Relaxed structures: R-3m RbDyS2(10-14) on P-3m1 CaCd2As2(10-11)

4 cells of RbDyS2(10-14) on 4 of CaCd2As2(10-11), with [20-2-1] along [1-210]; the film is strained by +0.3% and −1.5% in the plane and +0.5% along its normal. The learned potential PET-MAD placed the film on the substrate, for up to three pairs of terminations. DFT then relaxed up to 6 Å on each side of the interface, with the rest of the substrate held and the rest of the film rigid, and the same atoms of each slab alone.

The interface (56 As, 28 Ca, 56 Cd, 28 Dy, 28 Rb and 56 S atoms), relaxed in r2SCAN+rVV10:
252
Lattice="-8.7953 0 0 0 -16.2109 0 0 0 56" pbc="T T F"
Cd -4.4 -14.201 6.92
Cd -0.003 -14.201 6.92
Cd -6.599 -6.096 6.92
Cd -2.201 -6.096 6.92
As -6.6 -12.748 7.062
As -2.202 -12.748 7.062
As -4.401 -4.643 7.062
As -0.003 -4.643 7.062
Ca -4.404 -10.707 7.55
Ca -0.007 -10.707 7.55
Ca -6.603 -2.601 7.55
Ca -2.206 -2.601 7.55
As -6.604 -8.647 7.681
As -2.206 -8.647 7.681
As -4.405 -0.542 7.681
As -0.008 -0.542 7.681
Cd -6.603 -15.494 8.592
Cd -2.205 -15.494 8.592
Cd -4.404 -7.388 8.592
Cd -0.006 -7.388 8.592
Cd -6.597 -12.472 9.744
Cd -2.199 -12.472 9.744
Cd -4.398 -4.366 9.744
Cd 0 -4.366 9.744
As -4.4 -11.059 10.509
As -0.002 -11.059 10.509
As -6.599 -2.953 10.509
As -2.201 -2.953 10.509
Ca -6.6 -8.952 10.808
Ca -2.202 -8.952 10.808
Ca -4.401 -0.847 10.808
Ca -0.003 -0.847 10.808
As -6.598 -14.94 11.188
As -2.201 -14.94 11.188
As -4.399 -6.835 11.188
As -0.002 -6.835 11.188
Cd -4.398 -13.544 11.825
Cd 0 -13.544 11.825
Cd -6.597 -5.438 11.825
Cd -2.199 -5.438 11.825
Cd -4.398 -10.668 13.17
Cd 0 -10.668 13.17
Cd -6.597 -2.562 13.17
Cd -2.199 -2.562 13.17
As -6.597 -9.243 13.85
As -2.199 -9.243 13.85
As -4.398 -1.138 13.85
As 0 -1.138 13.85
Ca -6.597 -15.263 14.178
Ca -2.199 -15.263 14.178
Ca -4.398 -7.158 14.178
Ca 0 -7.158 14.178
As -4.398 -13.178 14.507
As 0 -13.178 14.507
As -6.597 -5.073 14.507
As -2.199 -5.073 14.507
Cd -6.597 -11.754 15.187
Cd -2.199 -11.754 15.187
Cd -4.398 -3.649 15.187
Cd 0 -3.649 15.187
Cd -6.597 -8.878 16.532
Cd -2.199 -8.878 16.532
Cd -4.398 -0.773 16.532
Cd 0 -0.773 16.532
As -6.597 -15.559 17.212
As -2.199 -15.559 17.212
As -4.398 -7.454 17.212
As 0 -7.454 17.212
Ca -4.398 -13.474 17.54
Ca 0 -13.474 17.54
Ca -6.597 -5.369 17.54
Ca -2.199 -5.369 17.54
As -6.597 -11.389 17.869
As -2.199 -11.389 17.869
As -4.398 -3.283 17.869
As 0 -3.283 17.869
Cd -4.398 -9.964 18.549
Cd 0 -9.964 18.549
Cd -6.597 -1.859 18.549
Cd -2.199 -1.859 18.549
Cd -6.597 -15.194 19.894
Cd -2.199 -15.194 19.894
Cd -4.398 -7.088 19.894
Cd 0 -7.088 19.894
As -4.398 -13.77 20.574
As 0 -13.77 20.574
As -6.597 -5.664 20.574
As -2.199 -5.664 20.574
Ca -6.597 -11.684 20.902
Ca -2.199 -11.684 20.902
Ca -4.398 -3.579 20.902
Ca 0 -3.579 20.902
As -4.398 -9.599 21.23
As 0 -9.599 21.23
As -6.597 -1.494 21.23
As -2.199 -1.494 21.23
Cd -6.597 -8.175 21.91
Cd -2.199 -8.175 21.91
Cd -4.398 -0.07 21.91
Cd 0 -0.07 21.91
Cd -4.398 -13.404 23.256
Cd 0 -13.404 23.256
Cd -6.597 -5.299 23.256
Cd -2.199 -5.299 23.256
As -6.601 -11.999 23.928
As -2.232 -11.979 23.894
As -8.766 -3.864 23.9
As -4.383 -3.895 23.913
Ca -4.455 -9.888 24.248
Ca -0.049 -9.903 24.264
Ca -6.541 -1.765 24.272
Ca -2.133 -1.772 24.273
As -8.697 -15.916 24.608
As -4.296 -15.928 24.591
As -6.683 -7.816 24.58
As -2.312 -7.809 24.554
Cd -6.478 -14.51 25.234
Cd -2.1 -14.488 25.241
Cd -0.101 -6.381 25.195
Cd -4.521 -6.377 25.263
Cd -2.228 -11.503 26.519
Cd -6.554 -11.431 26.53
Cd -8.771 -3.36 26.528
Cd -4.381 -3.299 26.484
As -0.097 -10.178 27.305
As -2.106 -2.063 27.398
Ca -2.384 -8.08 27.467
As -6.43 -2.075 27.549
As -4.493 -10.171 27.64
Ca -4.116 -16.179 27.713
Ca -6.889 -8.091 27.653
Ca -8.472 -16.188 27.758
As -0.286 -5.971 27.796
As -6.287 -14.123 27.878
As -1.901 -14.09 27.855
As -4.638 -6.087 27.94
Cd -6.854 -4.605 28.336
Cd -2.512 -4.551 28.315
Cd -4.091 -12.7 28.43
Cd -8.479 -12.628 28.383
S -7.234 -8.263 30.456
Rb -1.257 -10.331 30.634
S -7.644 -0.202 30.624
S -7.539 -12.223 30.82
Dy -5.538 -10.284 30.789
Dy -5.758 -2.192 30.761
Rb -1.272 -2.212 30.768
Dy -5.891 -14.377 30.871
Dy -5.431 -6.285 30.883
S -7.357 -4.324 30.865
S -3.954 -0.141 30.86
Rb -1.352 -14.4 31.031
Rb -1.053 -6.346 31.005
S -3.7 -4.162 31.04
S -3.861 -12.428 31.085
S -3.628 -8.312 31.105
S -5.644 -10.299 33.543
S -5.671 -2.197 33.529
S -5.715 -14.384 33.607
S -5.612 -6.274 33.601
Rb -8.195 -8.315 33.735
Dy -3.856 -12.343 33.83
Dy -3.78 -8.302 33.819
Dy -3.803 -4.22 33.798
Rb -8.244 -0.202 33.843
Dy -3.868 -0.188 33.781
Rb -8.229 -12.328 33.906
Rb -8.192 -4.217 33.902
S -1.988 -2.179 34.046
S -2.02 -14.38 34.089
S -1.966 -10.349 34.052
S -1.947 -6.246 34.09
S -3.911 -12.346 36.571
S -3.911 -8.293 36.571
S -3.911 -4.24 36.571
S -3.911 -0.188 36.571
Rb -6.454 -14.362 36.811
Dy -2.056 -14.366 36.809
Rb -6.454 -10.309 36.811
Dy -2.056 -10.313 36.809
Rb -6.454 -6.256 36.811
Dy -2.056 -6.26 36.809
Rb -6.454 -2.204 36.811
Dy -2.056 -2.208 36.809
S -0.201 -12.327 37.051
S -0.201 -8.275 37.051
S -0.201 -4.222 37.051
S -0.201 -0.169 37.051
S -2.108 -14.372 39.57
S -2.108 -10.319 39.57
S -2.108 -6.267 39.57
S -2.108 -2.214 39.57
Rb -4.651 -12.336 39.81
Dy -0.253 -12.339 39.808
Rb -4.651 -8.283 39.81
Dy -0.253 -8.287 39.808
Rb -4.651 -4.23 39.81
Dy -0.253 -4.234 39.808
Rb -4.651 -0.177 39.81
Dy -0.253 -0.181 39.808
S -7.193 -14.354 40.05
S -7.193 -10.301 40.05
S -7.193 -6.248 40.05
S -7.193 -2.196 40.05
S -0.305 -12.346 42.569
S -0.305 -8.293 42.569
S -0.305 -4.24 42.569
S -0.305 -0.188 42.569
Dy -7.246 -14.366 42.807
Rb -2.848 -14.362 42.809
Dy -7.246 -10.313 42.807
Rb -2.848 -10.309 42.809
Dy -7.246 -6.26 42.807
Rb -2.848 -6.256 42.809
Dy -7.246 -2.208 42.807
Rb -2.848 -2.204 42.809
S -5.39 -12.327 43.049
S -5.39 -8.275 43.049
S -5.39 -4.222 43.049
S -5.39 -0.169 43.049
S -7.301 -14.358 45.597
S -7.301 -10.306 45.597
S -7.301 -6.253 45.597
S -7.301 -2.2 45.597
Dy -5.477 -12.334 45.823
Rb -1.005 -12.332 45.837
Dy -5.477 -8.281 45.823
Rb -1.005 -8.279 45.837
Dy -5.477 -4.229 45.823
Rb -1.005 -4.226 45.837
Dy -5.477 -0.176 45.823
Rb -1.005 -0.173 45.837
S -3.582 -14.358 45.944
S -3.582 -10.305 45.944
S -3.582 -6.253 45.944
S -3.582 -2.2 45.944
Dy -3.501 -14.358 48.583
S -5.399 -12.331 48.583
Dy -3.501 -10.306 48.583
S -5.399 -8.278 48.583
Dy -3.501 -6.253 48.583
S -5.399 -4.226 48.583
Dy -3.501 -2.2 48.583
S -5.399 -0.173 48.583
S -1.792 -12.33 49.031
S -1.792 -8.277 49.031
S -1.792 -4.224 49.031
S -1.792 -0.172 49.031
Rb -7.964 -14.355 49.086
Rb -7.964 -10.303 49.086
Rb -7.964 -6.25 49.086
Rb -7.964 -2.197 49.086

The strained slab of R-3m RbDyS2(10-14) alone (28 Dy, 28 Rb and 56 S atoms), relaxed in r2SCAN+rVV10:
112
Lattice="-8.7953 0 0 0 -16.2109 0 0 0 32" pbc="T T F"
Rb -1.308 -10.317 6.734
Rb -1.309 -6.265 6.729
Rb -1.308 -2.212 6.738
Rb -1.309 -14.37 6.752
S -7.474 -12.344 6.807
S -7.474 -8.291 6.804
S -7.474 -4.239 6.805
S -7.474 -0.186 6.805
S -3.873 -12.343 7.246
S -3.873 -8.291 7.245
S -3.873 -4.239 7.245
S -3.873 -0.186 7.246
Dy -5.764 -14.37 7.254
Dy -5.764 -10.318 7.254
Dy -5.764 -6.265 7.254
Dy -5.764 -2.212 7.253
S -5.69 -14.37 9.873
S -5.69 -10.317 9.873
S -5.69 -6.265 9.872
S -5.69 -2.212 9.873
Rb -8.268 -12.345 10.002
Dy -3.798 -12.344 9.999
Rb -8.27 -8.289 10
Dy -3.797 -8.292 9.999
Rb -8.269 -4.238 10
Dy -3.797 -4.239 9.999
Rb -8.269 -0.186 10.001
Dy -3.798 -0.187 9.999
S -1.983 -14.37 10.221
S -1.983 -10.317 10.221
S -1.983 -6.264 10.221
S -1.983 -2.212 10.221
S -3.898 -12.347 12.764
S -3.898 -8.294 12.764
S -3.898 -4.242 12.764
S -3.898 -0.189 12.764
Rb -6.44 -14.363 13.005
Dy -2.043 -14.367 13.003
Rb -6.44 -10.311 13.005
Dy -2.043 -10.314 13.003
Rb -6.44 -6.258 13.005
Dy -2.043 -6.262 13.003
Rb -6.44 -2.205 13.005
Dy -2.043 -2.209 13.003
S -0.187 -12.329 13.245
S -0.187 -8.276 13.245
S -0.187 -4.223 13.245
S -0.187 -0.171 13.245
S -2.095 -14.373 15.763
S -2.095 -10.321 15.763
S -2.095 -6.268 15.763
S -2.095 -2.215 15.763
Rb -4.637 -12.337 16.004
Dy -0.24 -12.341 16.002
Rb -4.637 -8.284 16.004
Dy -0.24 -8.288 16.002
Rb -4.637 -4.232 16.004
Dy -0.24 -4.235 16.002
Rb -4.637 -0.179 16.004
Dy -0.24 -0.183 16.002
S -7.18 -14.355 16.244
S -7.18 -10.302 16.244
S -7.18 -6.25 16.244
S -7.18 -2.197 16.244
S -0.292 -12.347 18.762
S -0.292 -8.294 18.762
S -0.292 -4.242 18.762
S -0.292 -0.189 18.762
Dy -7.232 -14.367 19.001
Rb -2.834 -14.363 19.003
Dy -7.232 -10.314 19.001
Rb -2.834 -10.311 19.003
Dy -7.232 -6.262 19.001
Rb -2.834 -6.258 19.003
Dy -7.232 -2.209 19.001
Rb -2.834 -2.205 19.003
S -5.377 -12.329 19.243
S -5.377 -8.276 19.243
S -5.377 -4.223 19.243
S -5.377 -0.171 19.243
S -7.287 -14.36 21.791
S -7.287 -10.307 21.791
S -7.287 -6.255 21.791
S -7.287 -2.202 21.791
Dy -5.464 -12.335 22.017
Rb -0.992 -12.333 22.031
Dy -5.464 -8.283 22.017
Rb -0.992 -8.28 22.031
Dy -5.464 -4.23 22.017
Rb -0.992 -4.228 22.031
Dy -5.464 -0.177 22.017
Rb -0.992 -0.175 22.031
S -3.568 -14.36 22.137
S -3.568 -10.307 22.137
S -3.568 -6.254 22.137
S -3.568 -2.201 22.137
Dy -3.487 -14.36 24.777
S -5.385 -12.332 24.777
Dy -3.487 -10.307 24.777
S -5.385 -8.28 24.777
Dy -3.487 -6.254 24.777
S -5.385 -4.227 24.777
Dy -3.487 -2.201 24.777
S -5.385 -0.174 24.777
S -1.778 -12.331 25.225
S -1.778 -8.279 25.225
S -1.778 -4.226 25.225
S -1.778 -0.173 25.225
Rb -7.951 -14.357 25.28
Rb -7.951 -10.304 25.28
Rb -7.951 -6.252 25.28
Rb -7.951 -2.199 25.28
